Relaxed structures: P63mc CdS(11-20) on P-1 Ca2V2O7(100)

1 cell of CdS(11-20) on 1 of Ca2V2O7(100), with [0001] along [010]; the film is strained by +4.0% and −4.5% in the plane and +0.4% along its normal. The learned potential PET-MAD placed the film on the substrate, for up to three pairs of terminations. DFT then relaxed up to 6 Å on each side of the interface, with the rest of the substrate held and the rest of the film rigid, and the same atoms of each slab alone.

The interface (16 Ca, 18 Cd, 56 O, 18 S and 16 V atoms), relaxed in r2SCAN+rVV10:
124
Lattice="6.9153 0 0 0.4812 6.9786 0 0 0 56" pbc="T T F"
O 3.115 6.958 7.305
O 1.125 4.556 7.886
O 3.896 2.444 7.995
O 6.563 6.928 8.116
V 2.854 1.15 8.436
Ca 3.404 4.818 8.377
Ca 6.195 2.265 8.465
V 7.047 5.513 8.839
O 1.402 1.728 9.086
O 5.666 4.49 9.211
O 3.518 0.086 9.777
O 1.081 5.937 10.295
O 3.14 4.281 10.57
O 5.636 1.743 10.755
V 4.377 0.66 11.189
Ca 0.959 1.126 11.399
O 0.653 3.53 11.45
Ca 5.218 4.008 11.557
V 1.84 4.676 11.563
O 5.474 6.328 12.045
O 3.27 1.517 12.11
O 1.59 6.157 12.705
O 2.763 4.128 13.131
O 0.611 1.787 13.754
O 5.825 3.978 13.847
V 2.43 5.574 14.256
Ca 5.954 6.308 14.309
Ca 2.925 2.143 14.361
O 3.626 6.713 14.422
V 6.431 2.647 14.721
O 5.12 1.58 15.098
O 1.097 5.858 15.241
O 3.218 4.276 15.594
O 0.329 3.132 16.182
O 2.45 1.55 16.534
O 5.343 5.828 16.678
V 4.032 4.761 17.054
O 6.836 0.695 17.353
Ca 0.622 5.265 17.415
Ca 4.508 1.099 17.466
V 1.116 1.834 17.519
O 4.637 3.43 17.929
O 2.936 5.62 18.021
O 0.784 3.28 18.645
O 1.957 1.25 19.07
O 7.202 5.889 19.693
O 5.02 1.101 19.786
V 1.625 2.696 20.195
Ca 5.148 3.431 20.248
Ca 2.6 6.244 20.3
O 2.821 3.836 20.361
V 6.106 6.748 20.66
O 4.795 5.681 21.037
O 0.292 2.981 21.181
O 2.412 1.399 21.533
O 6.439 0.255 22.121
O 2.125 5.651 22.474
O 4.537 2.951 22.617
V 3.226 1.884 22.994
O 6.511 4.796 23.293
Ca 6.732 2.388 23.354
Ca 4.184 5.201 23.406
V 0.792 5.936 23.459
O 3.831 0.552 23.868
O 2.131 2.743 23.961
O 6.894 0.403 24.584
O 1.633 5.352 25.01
O 6.408 3.012 25.596
O 4.675 5.176 25.675
V 1.361 6.826 26.145
Ca 4.429 0.531 26.167
O 2.08 0.974 26.247
Ca 1.829 3.378 26.276
V 5.3 3.86 26.523
O 4.052 2.775 26.957
O 6.503 0.231 27.157
O 2.139 5.543 27.428
O 6.18 4.436 27.938
O 3.922 0.061 28.475
O 1.393 2.741 28.503
V 3.104 5.933 28.856
V 6.904 3.355 29.22
Ca 3.441 2.247 29.406
Ca 6.652 6.593 29.363
O 3.716 4.541 29.51
O 5.826 2.112 29.766
O 2.088 6.742 29.959
O 7.193 4.484 30.362
S 1.864 2.285 31.895
S 5.491 6.817 31.918
Cd 2.972 6.859 32.122
Cd 6.304 1.984 32.163
Cd 2.754 3.26 34.008
S 5.301 3.33 34.013
Cd 6.338 5.632 33.954
S 1.968 5.675 34.05
Cd 6.121 2.13 36.101
S 1.753 2.217 36.093
Cd 2.995 6.783 36.102
S 5.537 6.803 36.074
Cd 2.741 3.288 38.165
S 5.289 3.326 38.165
Cd 6.361 5.633 38.165
S 1.993 5.707 38.165
Cd 6.12 2.144 40.249
S 1.753 2.218 40.249
Cd 2.982 6.777 40.249
S 5.53 6.815 40.249
Cd 2.741 3.288 42.333
S 5.289 3.326 42.333
Cd 6.361 5.633 42.333
S 1.993 5.707 42.333
Cd 6.137 2.117 44.377
S 1.775 2.24 44.432
Cd 3.012 6.8 44.366
S 5.565 6.781 44.445
S 5.3 3.275 46.475
S 2.043 5.761 46.476
Cd 2.722 3.324 46.566
Cd 6.378 5.576 46.564
Cd 2.905 0.191 48.087
Cd 6.434 1.721 48.1
S 1.821 2.311 48.681
S 5.688 6.662 48.716

The strained slab of P63mc CdS(11-20) alone (18 Cd and 18 S atoms), relaxed in r2SCAN+rVV10:
36
Lattice="6.9153 0 0 0.4812 6.9786 0 0 0 30.24" pbc="T T F"
S 1.861 2.305 6.691
S 5.728 6.653 6.653
Cd 2.946 0.184 7.282
Cd 6.475 1.71 7.273
Cd 2.768 3.321 8.804
Cd 6.423 5.564 8.802
S 5.345 3.266 8.9
S 2.088 5.757 8.895
S 1.823 2.232 10.937
S 5.612 6.769 10.925
Cd 6.186 2.102 10.994
Cd 3.06 6.791 11.005
Cd 2.79 3.276 13.036
S 5.338 3.313 13.036
Cd 6.41 5.621 13.036
S 2.042 5.695 13.036
Cd 6.169 2.131 15.12
S 1.801 2.206 15.12
Cd 3.03 6.765 15.12
S 5.578 6.803 15.12
Cd 2.79 3.276 17.204
S 5.338 3.313 17.204
Cd 6.41 5.621 17.204
S 2.042 5.695 17.204
Cd 6.186 2.104 19.248
Cd 3.061 6.787 19.237
S 1.824 2.228 19.303
S 5.614 6.769 19.316
S 5.349 3.263 21.346
S 2.092 5.749 21.347
Cd 2.77 3.312 21.437
Cd 6.427 5.563 21.435
Cd 2.954 0.178 22.958
Cd 6.482 1.708 22.971
S 1.869 2.299 23.552
S 5.736 6.65 23.587
